Relaxed point defects in Y2O2Te (I4/mmm)

Each is one defect in a periodic cell, named by the atoms that it adds and removes. Nearby atoms may have rearranged, and its site needn't be the most stable one. Unless it was free, the lattice is the bulk crystal's, which may come from another functional.

One O vacancy (O23Te12Y24, charge +2), relaxed in r2SCAN:
59
Lattice="7.8473 -7.8473 0 9.8091 1.9618 -6.2325 9.8091 1.9618 6.2325" pbc="T T T"
Te 17.647 -5.818 -6.167
Y 15.504 -3.917 -4.369
Y 11.757 0.009 -4.191
O 13.708 -3.918 -3.163
O 11.778 -5.877 -3.115
O 15.829 -5.752 -3.121
O 15.815 -2.079 -3.119
O 19.482 -2.092 -3.117
O 7.852 -1.958 -3.112
O 11.771 -1.959 -3.112
O 5.925 0.038 -3.124
O 9.813 -0.027 -3.08
O 13.732 0.002 -3.125
O 17.649 0.03 -3.079
O 15.692 1.964 -3.11
O 11.651 2.083 -3.119
Y 13.742 -1.974 -2.05
Y 9.806 -5.893 -2.049
Y 13.754 -5.858 -2.05
Y 5.893 -1.953 -2.048
Y 9.809 -2.006 -2.02
Y 21.559 -1.989 -2.047
Y 13.721 1.975 -2.049
Y 17.653 2.007 -2.02
Y 17.647 -1.769 -1.869
Y 9.816 1.769 -1.871
Te 15.756 -3.963 -0.068
Te 19.568 -3.875 -0.063
Te 11.806 -3.894 -0.015
Te 23.511 -3.949 -0.014
Te 7.839 -0.053 0
Te 3.928 -0.004 -0.007
Te 11.777 0.029 0.001
Te 15.671 -0.026 -0.004
Te 19.617 0.053 0.002
Te 7.859 -3.983 0.062
Y 10.002 -5.885 1.864
Y 13.774 -5.886 2.017
Y 17.666 -5.88 2.043
Y 5.901 -1.966 2.042
Y 9.779 -1.975 2.044
Y 13.721 -1.965 2.048
Y 17.646 -1.962 2.043
Y 21.539 -1.956 2.016
Y 13.743 1.971 2.047
Y 17.686 1.978 2.042
O 11.795 -5.888 3.071
O 15.702 -5.876 3.108
O 13.725 -3.928 3.119
O 17.656 -3.921 3.118
O 11.728 -1.997 3.112
O 15.689 -1.959 3.11
O 19.611 -1.969 3.109
O 9.802 0.001 3.121
O 13.731 0.002 3.123
O 11.776 1.962 3.11
Y 15.696 -3.913 4.183
Y 11.759 -0.004 4.185
Te 13.729 -1.953 6.228

One O vacancy (O23Te12Y24, charge +1, atomic moments summing to 0.5 μB), relaxed in r2SCAN:
59
Lattice="7.8473 -7.8473 0 9.8091 1.9618 -6.2325 9.8091 1.9618 6.2325" pbc="T T T"
Te 17.653 -5.834 -6.185
Y 15.601 -3.92 -4.283
Y 11.762 0.008 -4.195
O 11.773 -5.879 -3.117
O 15.753 -5.826 -3.119
O 13.721 -3.92 -3.142
O 7.849 -1.963 -3.112
O 11.77 -1.958 -3.112
O 15.752 -2.019 -3.117
O 19.557 -2.017 -3.119
O 5.903 0.014 -3.122
O 9.81 -0.009 -3.1
O 13.732 0.002 -3.125
O 17.653 0.014 -3.102
O 11.716 2.02 -3.116
O 15.693 1.962 -3.111
Y 9.806 -5.888 -2.042
Y 13.742 -5.873 -2.045
Y 5.891 -1.959 -2.04
Y 9.809 -1.98 -2.028
Y 13.737 -1.967 -2.044
Y 21.566 -1.972 -2.046
Y 17.652 -1.869 -1.957
Y 9.808 1.877 -1.96
Y 13.726 1.969 -2.045
Y 17.655 1.982 -2.027
Te 15.729 -3.98 -0.052
Te 19.592 -3.857 -0.052
Te 7.852 -3.967 0.045
Te 23.538 -3.965 -0.003
Te 11.786 -3.886 -0.004
Te 15.685 -0.055 -0.006
Te 3.92 0.017 -0.002
Te 7.849 -0.048 -0.007
Te 19.609 0.049 -0.007
Te 23.545 -0.01 -0.002
Te 11.771 0.061 -0.005
Y 9.898 -5.884 1.952
Y 13.752 -5.887 2.026
Y 17.661 -5.881 2.034
Y 5.895 -1.964 2.037
Y 9.795 -1.965 2.038
Y 13.729 -1.963 2.042
Y 17.652 -1.961 2.036
Y 21.56 -1.956 2.025
Y 13.737 1.967 2.041
Y 17.67 1.97 2.04
O 11.78 -5.885 3.089
O 15.698 -5.882 3.11
O 13.73 -3.927 3.118
O 17.656 -3.922 3.117
O 11.751 -1.973 3.109
O 15.693 -1.963 3.111
O 19.615 -1.963 3.111
O 9.805 0.005 3.12
O 13.732 0.001 3.124
O 11.773 1.965 3.111
Y 15.696 -3.921 4.191
Y 11.763 0 4.191

One Te vacancy (O24Te11Y24, charge +2), loosely relaxed in r2SCAN:
59
Lattice="7.8473 -7.8473 0 9.8091 1.9618 -6.2325 9.8091 1.9618 6.2325" pbc="T T T"
Y 11.808 -3.886 -4.188
Y 15.674 -3.904 -4.157
Y 11.791 -0.019 -4.158
Y 15.665 -0.031 -4.183
O 15.703 -5.897 -3.118
O 13.739 -3.919 -3.093
O 17.673 -3.935 -3.136
O 7.832 -1.999 -3.089
O 11.777 -1.954 -3.088
O 15.691 -1.969 -3.089
O 9.796 0.011 -3.128
O 13.726 -0.003 -3.096
O 11.762 1.976 -3.124
Y 9.853 -5.842 -2.112
Y 17.614 1.92 -2.106
Y 13.744 -5.885 -2.045
Y 17.658 -5.883 -2.043
Y 9.811 -1.95 -2.047
Y 13.733 -1.962 -2.008
Y 17.656 -1.977 -2.046
Y 13.719 1.962 -2.045
Te 7.891 -4.379 -0.006
Te 15.841 -4.064 0.015
Te 24.007 -3.976 -0.009
Te 3.931 -3.916 0.002
Te 11.836 -3.849 -0.002
Te 19.832 -3.694 0.013
Te 7.633 -0.232 -0.011
Te 15.64 -0.07 -0.014
Te 3.462 0.042 0.002
Te 11.619 0.143 -0.004
Te 19.568 0.461 -0.014
Y 13.746 -5.885 2.025
Y 13.734 -1.957 1.988
Y 17.657 -1.969 2.026
Y 9.811 -1.947 2.025
Y 9.81 1.961 2.022
Y 13.725 1.963 2.025
Y 9.856 -5.84 2.09
Y 17.615 1.92 2.092
O 11.814 -5.867 3.136
O 15.705 -5.899 3.1
O 9.826 -3.881 3.142
O 13.742 -3.918 3.069
O 17.671 -3.932 3.105
O 21.621 -3.905 3.075
O 7.832 -2.001 3.072
O 11.775 -1.95 3.066
O 15.691 -1.969 3.066
O 19.635 -1.922 3.068
O 5.846 -0.016 3.08
O 9.793 0.012 3.112
O 13.727 -0.002 3.074
O 15.657 1.946 3.136
O 11.765 1.975 3.096
Y 15.674 -3.904 4.137
Y 11.79 -0.018 4.138
Y 11.805 -3.888 4.162
Y 15.66 -0.035 4.165

One Y vacancy (O24Te12Y23, charge -3), relaxed in r2SCAN:
59
Lattice="7.8473 -7.8473 0 9.8091 1.9618 -6.2325 9.8091 1.9618 6.2325" pbc="T T T"
Y 15.738 -3.966 -4.133
Y 19.573 -3.968 -4.132
Y 7.896 0.047 -4.15
Y 11.73 0.043 -4.136
O 15.538 -5.887 -3.235
O 17.656 -3.758 -3.236
O 9.81 -0.161 -3.243
O 11.937 1.961 -3.233
O 11.78 -5.893 -3.107
O 9.801 -3.913 -3.114
O 13.712 -3.906 -3.081
O 7.82 -1.981 -3.091
O 11.789 -1.981 -3.072
O 15.674 -1.939 -3.084
O 19.643 -1.934 -3.085
O 13.756 -0.02 -3.093
O 15.692 1.966 -3.107
Y 9.81 -5.884 -2.059
Y 13.791 -5.894 -2.038
Y 5.889 -1.958 -2.014
Y 13.737 -1.957 -2.012
Y 17.655 -2.007 -2.039
Y 21.577 -1.963 -2.011
Y 9.803 -1.905 -2.037
Y 13.687 1.961 -2.04
Y 17.652 1.956 -2.049
Te 7.906 -7.802 -0.049
Te 11.646 -4.031 0.026
Te 7.753 -3.86 -0.03
Te 19.667 -3.877 0.036
Te 23.562 -3.928 -0.037
Te 15.564 -3.816 0.04
Te 4 -0.075 -0.031
Te 11.885 -0.122 0.041
Te 7.858 -0.001 0.041
Te 19.607 0.015 -0.037
Te 23.478 -0.043 -0.003
Te 15.749 0.055 0.02
Y 13.72 -5.882 2.037
Y 5.881 -1.966 2.046
Y 9.811 -1.976 2.036
Y 13.734 -1.959 2.039
Y 17.651 -1.937 2.035
Y 9.807 1.96 1.959
Y 13.755 1.956 2.035
Y 21.591 -1.95 2.061
O 11.799 -5.859 3.138
O 15.708 -5.88 3.089
O 13.736 -3.92 3.131
O 17.654 -3.928 3.085
O 7.852 -1.966 3.116
O 11.772 -1.959 3.12
O 15.69 -1.964 3.122
O 9.814 0.012 3.096
O 13.728 -0.004 3.134
O 15.675 1.933 3.129
O 11.764 1.959 3.078
Y 15.698 -3.926 4.192
Y 11.767 0.003 4.193

One interstitial O atom (O25Te12Y24, charge -2), relaxed in r2SCAN:
61
Lattice="7.8473 -7.8473 0 9.8091 1.9618 -6.2325 9.8091 1.9618 6.2325" pbc="T T T"
Y 15.696 -3.934 -4.208
Y 11.77 -0.009 -4.206
O 11.766 -5.905 -3.099
O 15.694 -5.854 -3.103
O 13.743 -3.932 -3.12
O 17.666 -3.92 -3.121
O 11.778 -1.979 -3.12
O 15.703 -1.976 -3.118
O 19.623 -1.983 -3.11
O 9.833 -0.008 -3.129
O 13.716 -0.017 -3.123
O 17.654 -0.032 -3.106
O 11.77 1.949 -3.11
O 15.654 1.954 -3.109
Y 9.807 -1.974 -2.071
Y 9.807 -5.896 -2.023
Y 13.732 -5.895 -2.045
Y 5.884 -1.97 -2.044
Y 13.73 -1.977 -2.036
Y 17.656 -1.975 -2.029
Y 21.586 -1.987 -2.028
Y 9.807 1.955 -2.033
Y 13.729 1.951 -2.026
Y 17.649 1.964 -2.025
Te 7.969 -7.596 -0.002
Te 19.587 -4.102 -0.001
Te 11.92 -4.025 -0.005
Te 4.132 -3.876 -0.002
Te 15.823 -3.914 -0.005
Te 8 -3.769 -0.004
Te 23.338 -3.718 -0.001
Te 15.383 -0.199 -0.001
Te 19.872 -0.245 0.001
Te 3.836 -0.088 -0.003
Te 11.548 -0.106 -0.003
Te 7.667 0.087 -0.003
O 17.623 1.859 -0.001
Y 9.809 -5.898 2.021
Y 13.732 -5.896 2.043
Y 5.885 -1.966 2.039
Y 13.729 -1.975 2.031
Y 17.659 -1.973 2.023
Y 21.588 -1.986 2.025
Y 9.811 1.956 2.034
Y 13.73 1.954 2.03
Y 17.651 1.966 2.023
Y 9.81 -1.971 2.069
O 11.766 -5.907 3.1
O 15.694 -5.857 3.1
O 13.741 -3.931 3.114
O 17.666 -3.918 3.118
O 11.777 -1.977 3.118
O 15.702 -1.976 3.112
O 19.622 -1.982 3.106
O 9.834 -0.008 3.13
O 13.716 -0.017 3.122
O 17.655 -0.031 3.102
O 11.771 1.949 3.111
O 15.657 1.954 3.11
Y 15.694 -3.934 4.2
Y 11.769 -0.011 4.207

One interstitial Y atom (O24Te12Y25, charge +3), loosely relaxed in r2SCAN:
61
Lattice="7.8473 -7.8473 0 9.8091 1.9618 -6.2325 9.8091 1.9618 6.2325" pbc="T T T"
Te 13.779 -2.043 -6.17
Y 15.694 -3.949 -4.153
Y 15.528 -0.192 -4.164
Y 11.777 -3.931 -4.131
Y 19.594 -3.948 -4.14
Y 11.755 -0.019 -4.149
Y 7.86 0 -4.017
O 15.693 -5.876 -3.061
O 13.733 -3.933 -3.076
O 17.657 -3.936 -3.081
O 7.848 -1.999 -3.056
O 11.784 -1.973 -3.059
O 5.857 -0.022 -3.062
O 9.836 -0.008 -3.06
O 11.767 1.955 -3.08
O 11.776 -5.869 -3.031
O 9.84 -3.921 -3.049
O 21.541 -3.915 -3.019
O 15.688 -1.993 -3.025
O 19.634 -2 -3.002
O 13.72 -0.028 -3.04
O 17.671 0.057 -3.023
O 15.758 1.953 -3.028
Y 13.725 -5.872 -1.991
Y 17.67 -5.881 -1.99
Y 5.85 -2.013 -2
Y 9.835 -1.985 -1.991
Y 13.702 -2.016 -1.953
Y 17.655 -2.018 -1.974
Y 13.686 1.947 -1.99
Y 9.863 -5.833 -1.9
Y 21.566 -1.982 -1.858
Y 17.36 1.661 -1.205
Te 7.774 -0.095 -0.435
Te 15.704 -3.992 0.03
Te 11.796 0.083 0.035
Te 19.431 3.85 -0.015
Te 23.45 -4.047 0.067
Te 7.927 -3.935 0.107
Te 11.825 -3.876 0.068
Te 19.597 -3.811 0.053
Te 3.868 0.004 0.106
Te 19.655 0.054 0.06
Te 15.638 -0.21 0.165
Y 17.919 -5.613 2.003
Y 13.531 -5.678 2.059
Y 10.022 -2.177 2.058
Y 13.736 -1.971 2.143
Y 17.683 -1.952 2.111
Y 13.749 1.974 2.118
Y 7.927 0.072 2.282
O 15.719 -5.774 2.884
O 9.935 0.021 2.866
O 17.717 -3.87 3.244
O 11.789 -2.002 3.245
O 15.695 -2.005 3.178
O 13.701 -0.016 3.193
O 11.82 2.023 3.234
O 13.699 -3.921 3.256
Y 15.722 -3.957 4.239
Y 11.734 0.027 4.23

One interstitial Y atom (O24Te12Y25, charge +2, atomic moments summing to 0.8 μB), loosely relaxed in r2SCAN:
61
Lattice="7.8473 -7.8473 0 9.8091 1.9618 -6.2325 9.8091 1.9618 6.2325" pbc="T T T"
Te 13.754 -1.952 -6.183
Te 9.809 1.944 -6.197
Y 15.502 -0.206 -4.168
Y 15.685 -3.951 -4.148
Y 19.597 -3.967 -4.126
Y 11.764 -3.925 -4.133
Y 7.84 -0.005 -4.073
Y 11.743 -0.016 -4.144
O 11.767 -5.87 -3.052
O 15.688 -5.864 -3.072
O 13.723 -3.923 -3.069
O 17.655 -3.932 -3.07
O 7.833 -2 -3.077
O 11.765 -1.975 -3.053
O 9.824 -0.009 -3.075
O 9.824 -3.925 -3.049
O 21.555 -3.923 -3.012
O 15.666 -2.007 -3.021
O 19.648 -2.024 -2.994
O 13.692 -0.04 -3.035
O 11.772 1.946 -3.048
Y 13.712 -5.878 -2.014
Y 5.849 -1.99 -2.017
Y 9.808 -1.974 -1.996
Y 17.644 -1.997 -1.982
Y 13.72 1.932 -1.983
Y 9.808 1.958 -1.987
Y 9.858 -5.845 -1.909
Y 13.688 -2.008 -1.938
Y 21.587 -1.991 -1.86
Y 17.589 1.882 -1.125
Te 7.734 -0.038 -0.428
Te 19.673 -3.951 0.066
Te 7.912 -3.926 0.094
Te 11.843 -3.904 0.068
Te 15.783 -3.95 0.069
Te 23.534 -3.888 0.059
Te 15.568 -0.063 0.058
Te 19.629 -0.065 0.062
Te 3.884 0.027 0.093
Te 11.665 -0.005 0.072
Y 13.538 -5.709 2.063
Y 17.885 -5.666 2.05
Y 10.023 -2.188 2.083
Y 13.75 -1.963 2.113
Y 17.672 -1.955 2.098
Y 13.739 1.972 2.082
Y 7.885 0 2.329
O 15.712 -5.83 2.993
O 9.887 -0.007 3.021
O 7.857 -2.003 3.096
O 5.877 -0.016 3.099
O 15.649 1.953 3.136
O 13.715 -3.915 3.229
O 17.706 -3.884 3.235
O 11.807 -2.008 3.241
O 15.694 -1.993 3.171
O 13.705 -0.011 3.166
O 11.82 2.001 3.225
Y 15.712 -3.945 4.244
Y 11.771 0.009 4.251

O in place of one Y atom (O25Te12Y23, charge -1), relaxed in r2SCAN:
60
Lattice="7.8473 -7.8473 0 9.8091 1.9618 -6.2325 9.8091 1.9618 6.2325" pbc="T T T"
Y 19.626 -3.955 -4.154
Y 15.661 -0.036 -4.169
Y 11.755 0.059 -4.166
Y 15.743 -4.009 -4.092
Y 7.935 0.049 -4.129
O 17.697 -3.714 -3.303
O 11.939 1.978 -3.273
O 15.57 -5.913 -3.17
O 11.83 -1.984 -3.166
O 9.856 -0.125 -3.238
O 13.719 -3.951 -3.068
O 9.865 -3.918 -3.146
O 15.676 -1.958 -3.122
O 13.751 -0.024 -3.097
Y 9.875 -5.881 -2.103
Y 13.73 -1.978 -2.055
Y 17.711 -1.982 -2.112
Y 9.884 -1.919 -2.12
Y 13.686 1.967 -2.09
Y 13.785 -5.934 -2.015
Y 21.624 -1.983 -2.044
Te 7.844 -7.275 -0.071
Te 23.61 -4.357 -0.064
Te 3.93 -0.193 -0.076
Te 19.658 0.401 -0.077
O 14.87 -5.723 0.005
Te 11.66 -3.989 -0.012
Te 15.561 -3.669 -0.023
Te 19.691 -3.68 -0.005
Te 7.839 -3.465 -0.015
Te 7.865 -0.519 -0.041
Te 15.829 -0.458 -0.013
Te 23.61 -0.341 -0.038
Te 11.908 0.034 0.007
Y 17.762 -5.863 1.934
Y 13.718 -5.912 1.953
Y 13.732 -1.975 2.006
Y 21.647 -1.976 2.034
Y 17.725 -1.947 2.033
Y 13.782 1.957 2.007
Y 9.899 -1.97 2.053
O 15.754 -5.899 2.938
O 17.706 -3.924 3.044
O 9.866 0.052 3.035
O 11.809 -5.865 3.123
O 13.744 -3.962 3.055
O 21.608 -3.956 3.078
O 9.893 -3.871 3.133
O 7.889 -1.956 3.088
O 11.823 -1.957 3.131
O 15.718 -2.001 3.089
O 5.898 -0.018 3.062
O 13.744 -0.022 3.071
O 17.672 -0.031 3.086
O 15.693 1.894 3.095
O 11.801 1.972 3.06
Y 15.696 -3.969 4.072
Y 7.878 0.011 4.077
Y 11.809 0.012 4.148
Y 15.686 -0.035 4.125

O in place of one Y atom (O25Te12Y23, charge -3), loosely relaxed in r2SCAN:
60
Lattice="7.8473 -7.8473 0 9.8091 1.9618 -6.2325 9.8091 1.9618 6.2325" pbc="T T T"
Y 15.74 -3.964 -4.159
Y 11.733 0.05 -4.165
Y 7.914 0.053 -4.193
Y 19.577 -3.956 -4.13
O 15.546 -5.884 -3.259
O 17.654 -3.735 -3.273
O 9.823 -0.133 -3.267
O 11.954 1.969 -3.269
O 13.702 -3.911 -3.135
O 11.803 -1.976 -3.13
O 15.669 -1.943 -3.108
O 13.756 -0.016 -3.121
Y 13.776 -5.876 -2.102
Y 17.651 -2.001 -2.056
Y 9.825 -1.919 -2.105
Y 13.696 1.954 -2.068
Y 13.734 -1.962 -2.04
Y 21.577 -1.948 -2.025
Te 7.916 -7.582 -0.08
Te 23.543 -4.055 -0.075
Te 7.656 -3.613 -0.064
Te 8.119 -0.192 -0.062
Te 4.127 -0.141 -0.07
Te 19.697 0.228 -0.081
Te 11.528 -4.061 0.002
Te 15.345 -3.805 -0.019
Te 19.647 -3.753 0.002
Te 23.519 -0.184 -0.047
Te 12.01 -0.132 -0.011
Te 15.865 -0.064 -0.028
O 9.091 1.483 0.055
Y 13.706 -5.858 2.027
Y 17.691 -5.842 1.967
Y 9.821 -1.975 2.02
Y 13.727 -1.968 1.978
Y 17.66 -1.941 1.976
Y 21.601 -1.936 1.997
Y 13.765 1.958 1.98
Y 5.876 -1.976 2.058
O 15.686 -1.975 3.05
O 11.802 -5.851 3.129
O 15.696 -5.872 3.057
O 9.835 -3.881 3.149
O 13.721 -3.923 3.11
O 17.664 -3.865 3.086
O 21.603 -3.921 3.059
O 7.86 -1.961 3.111
O 11.785 -1.955 3.084
O 19.627 -1.941 3.052
O 5.895 0.006 3.079
O 9.83 0.026 3.072
O 13.735 -0.011 3.069
O 17.643 -0.021 3.052
O 15.683 1.934 3.071
O 11.833 1.979 3.084
Y 15.695 -3.909 4.15
Y 19.647 -3.895 4.119
Y 11.787 0.007 4.142
Y 15.693 -0.007 4.1
Y 7.854 0.002 4.152

O in place of one Y atom (O25Te12Y23, charge -5), loosely relaxed in r2SCAN:
60
Lattice="7.8473 -7.8473 0 9.8091 1.9618 -6.2325 9.8091 1.9618 6.2325" pbc="T T T"
Y 15.742 -3.973 -4.164
Y 7.884 0.047 -4.19
Y 11.719 0.054 -4.149
O 15.519 -5.891 -3.276
O 17.664 -3.752 -3.292
O 9.794 -0.147 -3.267
O 11.913 1.978 -3.266
O 13.715 -3.911 -3.131
O 11.79 -1.974 -3.117
O 15.682 -1.944 -3.123
O 13.744 -0.017 -3.125
Y 9.815 -5.873 -2.075
Y 13.794 -5.887 -2.06
Y 5.889 -1.964 -2.05
Y 17.656 -2.03 -2.065
Y 9.806 -1.897 -2.071
Y 13.659 1.968 -2.071
Y 17.644 1.958 -2.084
Y 13.739 -1.969 -2.036
Y 21.576 -1.964 -2.044
Te 23.432 -4.026 -0.068
Te 7.977 -3.863 -0.073
Te 3.737 -0.132 -0.077
Te 19.787 0.163 -0.075
O 17.575 -5.868 -0.018
Te 11.742 -4.1 -0.009
Te 15.481 -3.718 -0.02
Te 19.756 -3.676 -0.007
Te 7.58 -0.159 -0.015
Te 11.981 -0.203 -0.018
Te 15.909 0.062 -0.017
Y 17.651 -5.876 1.916
Y 9.769 -5.919 2.038
Y 13.726 -5.884 1.999
Y 5.873 -1.973 2.017
Y 9.806 -1.973 1.997
Y 13.744 -1.973 1.976
Y 17.659 -1.955 1.993
Y 21.592 -1.949 2.011
Y 13.743 1.966 2.002
O 11.789 -5.859 3.086
O 15.638 -5.888 3.082
O 9.839 -3.889 3.105
O 13.731 -3.924 3.1
O 17.663 -3.862 3.095
O 21.595 -3.918 3.098
O 7.846 -1.979 3.088
O 11.784 -1.968 3.068
O 15.698 -1.962 3.081
O 19.633 -1.932 3.083
O 5.854 -0.012 3.091
O 9.802 -0.046 3.076
O 13.739 -0.017 3.079
O 17.636 -0.022 3.094
O 15.658 1.93 3.101
O 11.819 1.97 3.077
Y 15.701 -3.928 4.141
Y 11.765 0.002 4.115
Te 17.497 -5.774 6.149
Te 13.894 -2.085 6.197

O in place of one Y atom (O25Te12Y23, charge -2, atomic moments summing to 0.6 μB), relaxed in r2SCAN:
60
Lattice="7.8473 -7.8473 0 9.8091 1.9618 -6.2325 9.8091 1.9618 6.2325" pbc="T T T"
Y 19.602 -3.962 -4.177
Y 11.738 0.053 -4.176
Y 15.755 -3.996 -4.124
Y 7.945 0.049 -4.13
O 17.689 -3.76 -3.275
O 11.935 1.972 -3.286
O 15.575 -5.901 -3.198
O 11.821 -1.98 -3.155
O 9.855 -0.129 -3.224
O 13.768 -0.019 -3.151
O 9.856 -3.921 -3.132
O 13.728 -3.937 -3.077
O 15.69 -1.95 -3.148
Y 9.852 -5.88 -2.076
Y 5.924 -1.987 -2.055
Y 17.706 -1.998 -2.117
Y 21.616 -1.99 -2.061
Y 9.867 -1.919 -2.084
Y 13.738 -1.949 -2.08
Y 13.693 1.957 -2.117
Y 13.801 -5.924 -2.022
Te 7.849 -7.541 -0.081
Te 23.569 -4.304 -0.075
Te 3.971 -0.156 -0.072
Te 19.673 0.307 -0.078
O 14.718 -5.467 -0.009
Te 11.637 -3.913 -0.012
Te 7.776 -3.788 -0.046
Te 19.666 -3.708 -0.003
Te 15.51 -3.536 -0.022
Te 7.993 -0.394 -0.019
Te 15.869 -0.336 -0.011
Te 23.562 -0.316 -0.045
Te 11.986 0.06 0.006
Y 13.727 -5.914 1.947
Y 9.908 1.949 1.931
Y 5.9 -1.995 2.015
Y 9.878 -1.986 2.017
Y 21.633 -1.976 2.046
Y 13.741 -1.949 2.027
Y 17.719 -1.95 2.046
Y 13.788 1.946 2.036
O 15.754 -5.9 2.951
O 17.701 -3.942 3.044
O 9.87 0.03 3.042
O 11.801 -5.867 3.095
O 13.759 -3.958 3.056
O 21.602 -3.953 3.1
O 9.881 -3.89 3.114
O 7.896 -1.97 3.073
O 11.813 -1.958 3.119
O 15.72 -1.989 3.111
O 5.913 -0.031 3.056
O 13.759 -0.02 3.127
O 17.68 -0.035 3.11
O 15.71 1.89 3.11
O 11.799 1.962 3.078
Y 15.712 -3.962 4.1
Y 7.881 0 4.087
Y 11.8 0 4.172

Te in place of one Y atom (O24Te13Y23, charge +1), relaxed in r2SCAN:
60
Lattice="7.8473 -7.8473 0 9.8091 1.9618 -6.2325 9.8091 1.9618 6.2325" pbc="T T T"
Y 15.64 -3.878 -4.252
Y 11.816 -0.051 -4.256
O 11.775 -5.899 -3.076
O 15.82 -5.891 -3.106
O 17.643 -4.057 -3.093
O 21.544 -3.963 -3.115
O 9.793 -3.921 -3.081
O 13.741 -3.95 -3.106
O 15.705 -1.981 -3.106
O 19.573 -1.993 -3.1
O 7.872 -1.938 -3.1
O 11.742 -1.949 -3.098
O 5.911 0.019 -3.117
O 13.714 0.01 -3.118
O 17.657 -0.009 -3.081
O 9.811 0.128 -3.101
O 11.64 1.955 -3.099
O 15.686 1.958 -3.076
Te 9.798 1.951 -2.201
Y 9.783 -5.913 -2.037
Y 13.718 -5.894 -1.995
Y 5.893 -1.954 -2.013
Y 9.806 -1.98 -1.987
Y 13.728 -1.965 -2.012
Y 17.637 -1.952 -1.991
Y 21.561 -1.981 -2.021
Y 13.738 1.949 -1.998
Y 17.667 1.97 -2.025
Te 7.91 -7.784 -0.026
Te 11.66 -3.976 0.002
Te 23.605 -3.992 0.022
Te 7.752 -3.908 0.043
Te 15.58 -3.903 0.02
Te 19.676 -3.827 0.024
Te 11.86 -0.053 0.015
Te 23.455 -0.076 0.013
Te 3.973 -0.045 0.02
Te 7.86 -0.046 0.016
Te 15.724 -0.027 0.007
Te 19.578 0.081 0.032
Y 9.834 -5.85 1.981
Y 13.732 -5.896 2.048
Y 9.796 -1.964 2.046
Y 17.652 -1.964 2.048
Y 5.903 -1.949 2.049
Y 17.615 1.913 1.973
Y 9.802 1.954 1.992
Y 13.728 1.957 2.045
Y 13.731 -1.963 2.065
Y 21.557 -1.98 2.064
O 15.697 -5.892 3.095
O 13.711 -3.946 3.147
O 17.647 -3.933 3.093
O 11.748 -1.98 3.136
O 15.699 -1.959 3.144
O 9.805 0.006 3.101
O 11.763 1.954 3.085
O 13.738 0.005 3.156
Y 15.699 -3.943 4.191
Y 11.75 0.005 4.19

Te in place of one Y atom (O24Te13Y23, charge -1), relaxed in r2SCAN:
60
Lattice="7.8473 -7.8473 0 9.8091 1.9618 -6.2325 9.8091 1.9618 6.2325" pbc="T T T"
Y 15.743 -3.986 -4.151
Y 19.568 -3.968 -4.169
Y 11.812 -3.886 -4.195
Y 7.884 0.043 -4.128
Y 11.702 0.06 -4.144
O 15.513 -5.897 -3.206
O 17.655 -3.772 -3.233
O 9.794 -0.166 -3.204
O 11.903 1.971 -3.209
O 13.719 -3.903 -3.121
O 11.793 -1.968 -3.114
O 15.68 -1.946 -3.114
O 13.742 -0.011 -3.124
Y 13.719 -5.891 -2.064
Y 9.808 -1.974 -2.071
Y 13.732 -1.96 -2.064
Y 17.66 -1.975 -2.089
Y 21.585 -1.961 -2.072
Y 13.711 1.969 -2.084
Y 9.824 -5.867 -2.039
Y 5.876 -1.984 -2.047
Y 17.621 1.932 -2.043
Te 17.649 -5.859 -0.83
Te 15.602 -3.89 -0.051
Te 19.572 -3.887 -0.068
Te 8.001 -3.966 -0.044
Te 4.071 -3.891 -0.029
Te 23.33 -3.883 -0.036
Te 11.876 -3.849 0.006
Te 7.678 -0.123 -0.015
Te 11.856 -0.067 -0.027
Te 19.76 -0.123 -0.029
Te 15.76 -0.003 0.007
Te 3.804 0.057 -0.041
Te 19.44 3.827 -0.036
Y 13.71 -5.888 2.023
Y 5.853 -1.992 2.035
Y 9.811 -1.983 2.025
Y 13.733 -1.962 2.047
Y 17.654 -1.951 2.036
Y 13.743 1.955 2.044
Y 9.797 1.945 2.157
O 11.789 -5.857 3.086
O 15.656 -5.898 3.131
O 9.839 -3.898 3.1
O 13.749 -3.916 3.105
O 17.648 -3.913 3.14
O 21.563 -3.916 3.083
O 7.842 -1.963 3.082
O 15.692 -1.986 3.09
O 19.633 -1.976 3.067
O 11.784 -1.948 3.095
O 5.876 -0.008 3.091
O 9.801 -0.035 3.146
O 13.716 -0.017 3.111
O 17.626 -0.045 3.125
O 15.648 1.921 3.124
O 11.78 1.952 3.135
Y 15.679 -3.92 4.218
Y 11.778 -0.022 4.221

Te in place of one Y atom (O24Te13Y23, charge -3), relaxed in r2SCAN:
60
Lattice="7.8473 -7.8473 0 9.8091 1.9618 -6.2325 9.8091 1.9618 6.2325" pbc="T T T"
Y 15.745 -3.982 -4.18
Y 11.809 -3.892 -4.17
Y 15.657 -0.029 -4.165
Y 11.716 0.06 -4.179
O 15.524 -5.902 -3.286
O 17.669 -3.755 -3.298
O 9.794 -0.17 -3.295
O 11.932 1.98 -3.285
O 11.796 -5.877 -3.112
O 9.823 -3.903 -3.122
O 13.739 -3.907 -3.11
O 11.788 -1.957 -3.111
O 15.679 -1.965 -3.109
O 13.722 -0.013 -3.109
O 17.64 -0.019 -3.118
O 15.667 1.954 -3.109
Y 13.784 -5.911 -2.064
Y 17.676 -2.014 -2.072
Y 21.583 -1.954 -2.053
Y 9.788 -1.913 -2.073
Y 13.672 1.99 -2.066
Y 9.827 -5.871 -2.045
Y 5.878 -1.97 -2.045
Y 13.731 -1.963 -2.046
Y 17.635 1.949 -2.043
Te 17.66 -5.882 -0.876
Te 7.958 -3.992 -0.071
Te 23.635 -4.003 -0.063
Te 3.822 0.085 -0.065
Te 19.513 0.074 -0.069
Te 11.869 -3.866 0.013
Te 15.677 -3.859 -0.039
Te 11.783 -0.075 -0.038
Te 15.602 -0.052 0.011
Te 19.934 -3.635 0.053
Te 7.525 -0.295 0.051
Y 9.774 -5.918 2.022
Y 13.71 -5.904 2.018
Y 9.786 -1.976 2.02
Y 13.734 -1.958 2.042
Y 17.678 -1.942 2.019
Y 13.755 1.981 2.018
Y 17.689 1.995 2.027
Y 17.657 -5.884 2.07
O 15.675 -5.893 3.078
O 11.8 -5.845 3.091
O 9.844 -3.892 3.095
O 13.756 -3.919 3.104
O 17.668 -3.906 3.093
O 15.693 -1.984 3.097
O 11.77 -1.939 3.094
O 9.794 -0.014 3.095
O 13.707 -0.005 3.108
O 17.616 -0.031 3.1
O 15.662 1.921 3.096
O 11.79 1.971 3.079
Y 15.702 -3.932 4.187
Y 11.759 0.007 4.187
Te 17.651 -5.885 6.147
Te 13.732 -1.962 6.208
